Relaxed structures: amorphous Zr54Ti35La11 oxide

A learned potential made each cell by melting and quenching, and DFT then relaxed it at 0 K.

A cell of the glass, with its volume free (La4O66Ti12Zr18), relaxed in r2SCAN+rVV10:
100
Lattice="10.718 0 0 0 10.718 0 0 0 10.718" pbc="T T T"
O 7.945 5.508 0.018
O 1.402 3.515 0.09
O 4.941 4.254 0.122
O 9.243 3.291 0.366
O 1.64 7.665 0.445
O 7.698 9.79 0.569
Zr 3.74 8.043 0.861
O 5.709 7.22 0.96
O 3.413 1.879 1.142
La 7.844 1.468 1.189
La 0.062 9.619 1.226
O 10.674 5.416 1.316
O 2.482 10.088 1.296
O 2.618 5.337 1.43
O 0.689 1.55 1.508
O 4.919 9.814 1.477
Zr 8.747 4.881 1.845
Ti 1.206 6.598 1.848
Zr 7.19 8.306 1.784
Zr 1.173 3.724 2.205
O 7.103 3.676 2.179
Ti 2.335 0.954 2.252
Zr 5.122 3.982 2.253
O 8.385 6.809 2.464
O 2.813 7.53 2.836
O 0.346 7.89 2.923
O 6.649 0.644 3.017
O 8.873 9.216 2.986
O 3.231 3.752 3.135
O 9.984 3.757 3.198
O 5.007 5.674 3.176
Ti 5.077 10.477 3.22
O 9.187 1.064 3.288
O 3.855 1.097 3.539
O 6.192 8.774 3.463
O 1.174 10.354 3.532
O 1.261 5.386 3.59
O 1.621 2.187 3.695
Zr 3.17 5.73 4.066
Ti 9.443 7.729 4.147
Ti 1.883 8.714 4.117
Ti 0.039 1.141 4.15
O 3.612 9.442 4.21
O 5.306 3.103 4.376
Zr 7.925 10.445 4.448
Ti 3.579 2.617 4.659
O 9.211 6.005 4.719
Ti 9.954 4.359 5.099
Zr 5.121 8.286 5.175
O 5.795 10.424 5.213
O 0.377 8.366 5.294
O 8.223 8.548 5.346
O 10.066 0.023 5.498
O 10.692 2.475 5.487
O 3.275 7.292 5.482
O 6.314 6.693 5.569
O 3.362 4.436 5.685
O 8.558 3.616 6.059
O 7.749 0.881 6.158
La 6.355 4.395 6.179
O 2.881 2.04 6.327
O 0.459 4.924 6.323
Zr 9.452 1.722 6.899
Ti 6.037 0.39 7.028
Ti 0.106 9.396 6.951
O 1.836 10.204 7.04
Zr 1.966 3.957 7.147
O 5.481 8.833 7.075
O 5.783 2.227 7.169
Zr 7.261 7.509 7.262
O 9.145 8.435 7.702
Ti 2.437 0.981 7.871
O 5.548 6.195 7.945
O 0.91 7.981 7.939
O 10 0.007 8.049
O 0.922 2.323 8.014
O 8.4 5.923 7.99
La 3.32 7.666 8.046
O 4.252 0.684 8.438
O 2.215 5.514 8.424
O 7.038 10.688 8.441
O 9.137 2.553 8.725
O 3.453 3.284 8.762
Zr 10.166 6.894 8.791
O 6.785 4.071 8.891
Zr 5.345 2.7 9.136
O 10.373 4.949 9.251
O 7.071 7.922 9.299
Ti 8.702 4.283 9.387
Zr 8.523 9.684 9.394
O 1.952 0.772 9.701
Zr 6.122 6.123 9.868
O 3.779 9.104 9.879
Zr 0.18 2.061 10.022
O 3.96 6.569 10.072
Zr 2.94 4.74 10.181
O 9.771 8.189 10.273
Zr 3.916 0.284 10.548
O 9.655 0.458 10.541
O 5.729 1.439 10.616

A cell of the glass, with its volume free (La4O68Ti12Zr19), relaxed in r2SCAN+rVV10:
103
Lattice="10.9188 0 0 0 10.9188 0 0 0 10.9188" pbc="T T T"
O 1.021 1.539 0.098
Ti 0.562 5.785 0.08
Zr 2.897 8.389 0.171
O 5.128 8.619 0.172
O 9.702 7.973 0.398
Zr 6.096 2.406 0.753
O 1.415 7.137 0.977
O 7.95 1.794 1.119
O 10.005 5.247 1.085
O 3.868 6.598 1.216
Ti 8.668 6.665 1.231
O 6.851 7.112 1.191
Ti 4.955 10.403 1.173
Zr 1.66 2.883 1.479
O 3.559 3.643 1.781
O 4.726 1.13 1.867
O 3.592 9.302 2.099
Zr 5.276 7.704 2.313
O 6.248 9.626 2.304
O 9.508 10.531 2.398
O 10.741 2.377 2.517
O 1.235 4.598 2.518
La 0.219 8.694 2.53
Ti 8.9 1.418 2.557
O 5.937 3.248 2.59
O 8.957 7.943 2.708
Zr 3.146 5.39 2.874
O 8.306 5.617 2.864
O 2.279 1.747 3.1
Zr 10.141 4.424 3.243
O 5.252 5.898 3.396
O 8.53 3.115 3.452
Zr 4.264 2.37 3.568
Zr 7.959 9.678 3.591
O 7.603 0.764 3.698
Zr 6.961 4.401 3.888
O 10.655 6.423 3.878
O 2.362 6.74 4.103
O 1.514 9.746 4.174
Ti 0.658 1.725 4.304
O 7.16 7.583 4.32
O 4.689 8.28 4.271
Ti 9.032 6.889 4.508
Zr 3.475 9.861 4.459
O 4.538 0.613 4.56
O 3.395 4.148 4.609
O 10.345 0.643 4.857
O 0.142 3.382 4.95
O 9.459 8.89 5.016
O 5.734 3.016 5.054
O 8.931 4.893 5.087
Ti 5.694 7.015 5.297
O 7.073 9.892 5.441
O 1.845 1.242 5.73
O 6.338 5.332 5.672
Zr 2.091 6.032 5.928
La 6.743 1.12 5.997
La 0.543 9.899 6.319
O 8.937 6.981 6.441
O 3.225 9.404 6.444
Ti 9.786 3.918 6.48
Zr 4.796 4.174 6.54
O 4.067 6.534 6.474
O 0.375 5.177 6.674
O 1.062 7.527 6.739
O 8.604 2.529 6.823
Zr 8.083 8.804 6.81
O 6.186 7.914 6.865
O 4.259 2.193 7.218
Zr 2.054 2.495 7.22
O 2.854 4.412 7.342
Ti 10.455 6.591 7.627
O 8.39 10.752 7.57
O 0.088 2.621 7.729
Zr 4.318 8.306 7.769
O 9.183 5.003 7.891
O 9.986 8.538 8.01
O 5.858 4.294 8.199
O 5.309 10.004 8.424
O 6.566 1.351 8.489
Zr 9.424 1.541 8.493
O 2.431 1.042 8.567
O 0.083 10.899 8.796
Zr 4.481 1.014 8.963
Zr 7.615 4.516 9.222
O 5.457 6.749 9.2
O 3.036 7.77 9.244
O 7.633 8.791 9.222
Ti 7.089 10.689 9.262
O 0.145 6.411 9.357
O 8.688 2.932 9.658
Zr 9.905 9.325 9.841
Ti 1.556 0.209 10.05
O 8.737 0.069 10.095
La 4.119 4.832 10.102
O 8.031 6.263 10.206
Ti 6.592 7.564 10.227
O 4.411 2.497 10.254
O 3.35 10.544 10.55
O 5.979 0.342 10.709
O 1.736 4.417 10.751
O 0.948 9.501 10.844
O 6.323 4.233 10.862

A cell of the glass, with its volume free (La4O66Ti12Zr18), relaxed in r2SCAN+rVV10:
100
Lattice="10.7757 0 0 0 10.7757 0 0 0 10.7757" pbc="T T T"
Ti 6.516 4.243 0.058
O 10.637 4.374 0.103
Ti 9.847 0.634 0.199
O 8.724 7.742 0.196
La 1.267 8.58 0.292
O 5.854 5.9 0.423
O 2.59 10.597 0.617
O 6.312 8.668 0.716
Ti 1.433 3.707 0.908
O 0.196 2.012 1.047
O 8.419 1.603 1.116
O 8.51 5.522 1.234
O 3.577 8.166 1.335
Zr 4.58 10.014 1.341
O 2.132 5.447 1.355
Zr 9.203 3.581 1.455
Zr 4.072 6.234 1.486
O 10.536 10.293 1.635
O 7.003 3.518 1.727
Zr 7.357 7.274 1.775
O 0.151 7.448 2.021
Zr 1.607 0.751 2.28
O 4.572 4.301 2.298
O 2.331 2.742 2.358
O 0.028 4.413 2.624
O 5.967 0.007 2.67
O 3.522 0.189 2.939
Zr 7.317 1.423 2.858
O 5.588 6.686 2.902
O 8.266 8.29 3.206
Zr 10.137 8.969 3.226
Zr 1.089 6.15 3.277
Ti 6.134 4.443 3.351
O 8.916 2.965 3.479
O 3.116 6.17 3.538
O 1.168 10.095 3.665
O 8.609 0.317 3.917
Zr 3.271 3.807 3.858
O 7.594 5.482 3.945
O 0.414 1.787 3.964
O 6.251 2.74 4.006
Ti 10.48 3.52 4.249
O 0.598 7.649 4.489
O 1.522 4.442 4.698
O 3.26 8.603 4.679
O 5.709 8.807 4.727
Zr 4.479 10.451 4.679
O 4.938 4.766 4.835
Zr 4.626 7.094 4.784
Ti 9.993 0.819 5.124
O 3.525 2.251 5.097
O 9.968 9.642 5.241
O 9.956 5.058 5.263
Zr 1.505 9.242 5.504
O 6.03 0.508 5.626
Ti 8.151 5.66 5.646
La 7.604 9.5 5.866
O 0.763 0.382 6.128
O 9.017 7.264 6.128
O 10.701 2.82 6.248
O 6.366 6.649 6.18
O 3.169 10.592 6.298
La 5.769 2.735 6.366
Zr 2.154 1.862 6.634
O 7.831 4.079 6.564
O 9.023 0.988 6.73
Ti 0.538 4.66 6.757
O 0.941 6.445 6.947
O 3.727 6.966 6.869
O 2.114 3.849 7.389
O 0.718 8.9 7.421
Ti 10.012 7.607 7.629
Ti 5.324 6.418 7.677
O 3.949 2.055 7.843
Zr 8.904 2.964 8.015
O 5.266 4.63 7.965
O 9 9.198 8.009
Zr 10.548 10.77 8.032
O 10.135 4.656 8.157
Ti 2.253 6.973 8.296
O 1.625 0.901 8.361
O 7.076 2.088 8.403
O 6.334 10.147 8.378
O 8.501 6.828 8.612
La 3.623 10.559 8.772
O 5.854 7.572 8.903
Zr 3.644 3.767 8.97
O 2.744 8.455 9.157
O 9.819 1.624 9.257
O 3.115 5.782 9.316
O 0.34 7.019 9.35
Ti 6.74 0.669 9.524
Zr 7.513 8.55 9.553
O 8.155 4.086 9.879
O 10.741 10.127 9.93
Zr 9.492 5.908 10.136
O 5.177 3.282 10.276
O 8.113 10.508 10.274
O 2.382 3.114 10.361
O 5.188 0.405 10.542

A cell of the glass, with its volume free (La4O68Ti12Zr19), relaxed in r2SCAN+rVV10:
103
Lattice="10.9156 0 0 0 10.9156 0 0 0 10.9156" pbc="T T T"
Zr 0.114 4.443 0.022
O 6.668 1.688 0.193
Ti 7.51 10.66 0.337
Ti 10.227 0.462 0.37
Zr 5.657 8.249 0.425
La 9.29 7.388 0.455
O 0.668 6.296 0.625
O 3.48 7.977 0.624
O 5.679 10.29 0.663
Zr 4.714 1.133 0.865
O 3.046 2.338 1.186
O 6.422 4.269 1.44
O 9.404 4.685 1.443
O 7.53 9.012 1.368
O 8.611 0.804 1.594
O 1.444 8.978 1.624
O 0.784 3.634 1.892
Zr 2.184 6.913 1.886
O 0.116 0.49 2.051
Zr 7.384 2.667 2.225
O 5.731 7.35 2.207
O 3.025 5.127 2.324
O 3.707 0.006 2.385
O 5.819 1.472 2.665
Ti 2.511 3.254 2.763
O 9.059 7.49 2.78
Ti 10.316 4.218 2.936
Zr 1.763 10.501 3.017
O 9.427 2.68 3.271
O 0.635 6.48 3.415
Zr 7.203 8.405 3.377
O 2.073 1.566 3.511
La 5.211 5.258 3.461
Zr 9.661 0.566 3.666
O 4.082 3.115 3.737
O 3.107 7.391 3.784
O 6.946 3.639 3.863
O 8.204 10.166 3.866
Zr 4.177 1.098 4.151
O 9.531 5.168 4.406
Ti 9.863 6.942 4.375
O 5.779 9.786 4.371
O 1.466 4.051 4.459
O 0.273 10.473 4.519
O 6.001 7.238 4.661
O 3.023 10.137 4.715
Zr 4.287 8.481 5.045
Zr 1.821 6.196 5.139
O 8.423 1.332 5.179
O 8.331 7.808 5.16
Ti 7.08 0.092 5.34
O 3.714 5.325 5.549
O 5.569 1.093 5.698
La 8.219 3.661 5.787
O 0.095 7.296 5.842
O 2.926 1.731 5.937
Ti 1.7 3.274 6.147
O 6.402 5.234 6.082
Ti 7.149 7.009 6.376
O 2.627 7.864 6.375
O 0.123 2.491 6.507
La 1.617 10.234 6.697
O 1.062 5.056 6.765
O 5.184 7.987 6.845
Ti 4.851 4.608 6.852
O 8.732 5.884 6.897
O 7.503 10.36 6.964
O 3.944 10.353 7.393
O 5.753 3.006 7.459
O 3.206 3.618 7.553
Zr 4.17 1.573 7.655
Zr 10.465 6.219 7.739
O 10.315 10.681 7.664
O 8.677 2.596 7.845
O 7.496 8.067 7.815
Zr 5.801 9.595 8.101
Zr 3.442 7.466 8.226
O 1.696 1.296 8.33
Zr 10.376 1.645 8.281
O 4.701 5.683 8.255
O 5.801 0.671 8.647
Zr 8.899 9.504 8.573
O 10.05 7.893 8.828
Zr 7.093 2.181 9.039
O 2.27 6.024 8.997
O 2.076 8.797 9.071
Ti 3.277 4.541 9.324
O 10.079 5.096 9.356
O 4.818 8.38 9.414
O 7.08 4.071 9.633
O 8.676 0.75 9.656
O 3.988 2.303 9.661
O 7.164 9.53 9.745
O 1.798 3.728 10.087
Zr 2.066 1.653 10.284
O 10.764 2.145 10.376
O 0.923 10.771 10.611
O 3.368 10.874 10.603
O 4.388 5.078 10.686
O 7.002 6.752 10.747
Ti 6.207 5.089 10.756
Ti 2.334 9.382 10.763
O 9.467 9.726 10.814

A cell of the glass, with its volume free (La4O68Ti12Zr19), relaxed in r2SCAN+rVV10:
103
Lattice="10.8649 0 0 0 10.8649 0 0 0 10.8649" pbc="T T T"
O 7.52 2.529 0.18
O 4.844 8.2 0.22
Ti 9.452 10.361 0.526
Zr 0.52 4.865 0.618
La 6.3 4.987 0.646
O 3.914 5.318 0.605
O 7.653 7.201 0.556
O 5.052 2.826 1.04
O 1.931 6.489 0.978
O 0.432 2.613 1.192
Zr 0.622 8.077 1.304
Zr 9.165 2.504 1.411
O 9.442 4.61 1.433
O 6.57 9.348 1.673
O 3.367 10.047 1.831
O 9.425 8.963 2.047
O 9.703 0.591 2.074
O 1.601 4.42 2.379
O 5.215 6.561 2.45
Zr 4.74 8.708 2.51
Zr 3.189 5.67 2.612
O 7.162 4.982 2.823
O 0.058 6.69 2.819
O 7.613 2.088 2.859
Ti 7.768 8.665 2.916
O 0.993 9.352 3.008
O 2.903 1.57 3.125
Zr 1.201 2.59 3.131
O 2.996 7.651 3.141
Zr 9.28 5.307 3.33
La 5.157 2.071 3.363
O 9.952 3.082 3.417
O 4.211 4.253 3.691
O 8.192 7.009 3.757
Zr 10.05 10.31 3.81
Ti 6.341 6.25 3.91
O 6.103 8.201 4.039
O 7.988 10.024 4.028
O 4.637 10.389 4.013
Zr 2.558 10.527 3.997
O 0.735 0.76 4.21
Ti 8.373 2.324 4.477
Zr 1.262 7.595 4.56
O 2.269 5.672 4.76
O 8.208 4.16 4.858
O 10.294 8.62 4.979
O 1.383 3.27 5.087
O 9.465 1.027 5.249
O 10.216 5.643 5.22
O 6.76 1.886 5.39
O 5.281 5.842 5.395
O 2.278 9.057 5.419
Ti 3.899 4.541 5.597
O 4.377 2.767 5.765
La 6.122 9.885 5.878
O 2.431 0.746 6.003
Ti 0.94 4.826 6.037
Zr 0.455 1.507 6.269
O 7.745 6.396 6.424
Ti 8.903 4.659 6.542
O 0.832 6.992 6.543
Zr 9.466 7.554 6.515
O 10.419 3.493 6.726
O 8.232 9.287 6.78
Ti 5.923 2.598 6.95
O 5.14 8.098 7.029
O 2.482 4.618 7.096
O 5.269 0.862 7.299
O 7.624 3.649 7.265
O 4.981 4.455 7.359
O 0.029 10.643 7.426
Zr 5.951 6.476 7.545
Zr 3.289 1.001 7.787
O 9.678 5.778 7.869
O 8.404 1.239 8.031
O 1.407 1.96 8.084
La 1.521 8.545 8.157
Zr 9.103 10.302 8.257
O 9.913 8.233 8.424
O 3.106 10.175 8.725
O 6.233 2.647 8.923
Zr 3.433 4.564 8.914
O 7.105 7.667 9.005
O 2.487 6.499 9.098
Zr 8.305 2.913 9.189
O 3.807 2.501 9.254
O 4.903 5.983 9.364
O 7.755 4.993 9.633
Zr 8.908 6.619 9.594
Zr 0.815 2.122 10.02
O 10.077 3.566 10.047
O 1.741 4 10.096
O 8.061 9.847 10.221
O 9.82 1.049 10.356
Ti 5.318 1.941 10.387
O 4.968 0.187 10.552
Ti 3.421 6.949 10.581
Ti 6.707 8.499 10.65
O 2.295 8.593 10.697
O 2.059 0.722 10.8
O 10.804 9.462 10.758
Ti 3.237 10.274 10.833
O 10.488 6.668 10.856

A cell of the glass, with its volume free (La4O66Ti12Zr18), relaxed in r2SCAN+rVV10:
100
Lattice="10.7557 0 0 0 10.7557 0 0 0 10.7557" pbc="T T T"
O 0.593 7.278 0.095
Zr 0.46 9.542 0.095
O 6.147 7.687 0.175
O 3.549 4.201 0.428
Zr 7.013 5.684 0.414
Zr 3.825 10.606 0.453
O 6.433 3.655 0.56
O 8.902 4.708 0.738
O 7.586 10.034 0.717
O 8.746 1.898 0.99
O 2.203 9.392 1.124
Zr 9.86 6.66 1.44
O 0.263 0.435 1.487
Zr 1.251 2.156 1.539
O 9.841 8.885 1.466
O 0.858 5.131 1.57
O 3.101 1.35 1.764
O 4.628 9.462 1.813
O 5.621 5.814 1.934
O 2.975 6.729 1.961
O 7.961 6.875 1.986
Zr 8.999 0.088 2.123
Zr 8.635 3.546 2.338
Zr 4.029 5.074 2.713
La 6.334 8.184 2.802
Zr 2.997 8.534 2.775
O 10.513 2.805 2.867
O 2.292 3.449 3.011
O 9.707 5.315 3.074
O 4.96 3.266 3.227
Ti 0.686 4.537 3.345
O 7.846 9.842 3.463
O 8.109 1.836 3.587
Ti 3.613 1.99 3.698
O 7.49 4.413 3.871
O 1.546 8.709 4.141
O 10.228 10.747 4.051
O 2.911 0.269 4.181
O 5.269 1.042 4.316
O 9.877 7.528 4.258
O 4.453 8.825 4.321
O 1.412 5.749 4.45
O 4.249 6.024 4.475
Zr 6.473 2.78 4.659
Zr 8.835 5.832 4.976
O 7.407 7.654 4.988
Zr 9.002 9.284 5.02
Zr 9.576 1.994 5.127
O 10.083 4.043 5.116
O 3.241 2.757 5.346
Ti 0.826 7.434 5.325
Ti 4.571 10.319 5.37
Zr 1.304 10.638 5.365
O 0.774 1.818 5.464
O 5.575 3.878 6.127
O 8.984 0.356 6.23
O 7.884 2.88 6.213
Ti 3.84 6.368 6.222
O 0.131 9.064 6.227
O 6.071 9.657 6.314
O 10.387 6.237 6.378
O 2.25 7.204 6.493
O 3.088 9.871 6.525
O 4.741 1.194 6.844
La 1.118 4.208 6.763
O 7.684 6.002 6.838
Ti 6.895 7.982 6.766
Ti 4.118 2.923 6.962
O 3.412 4.859 7.043
O 8.578 8.723 7.041
O 5.144 7.235 7.292
O 1.111 0.27 7.538
Zr 6.968 4.308 7.67
O 10.575 2.525 8.033
Zr 9.796 10.444 7.959
O 2.613 2.657 8.14
Ti 2.561 9.816 8.339
La 6.092 0.342 8.451
O 5.412 3.16 8.629
La 10.226 6.955 8.581
O 8.266 0.971 8.794
O 6.765 8.696 8.77
Ti 1.25 1.737 8.895
O 8.403 3.956 8.949
O 1.257 8.775 8.898
O 1.094 5.317 9.004
O 6.117 5.728 9.271
Ti 5.17 7.401 9.316
O 4.223 9.508 9.31
O 9.445 9.077 9.474
O 10.547 0.513 9.706
O 2.31 0.343 9.805
Zr 9.29 2.405 9.81
O 3.563 6.868 9.819
O 8.628 6.894 10.347
Ti 7.795 8.642 10.358
O 5.048 1.327 10.501
O 0.701 2.753 10.488
Ti 4.971 3.169 10.456
Zr 2.089 5.763 10.66
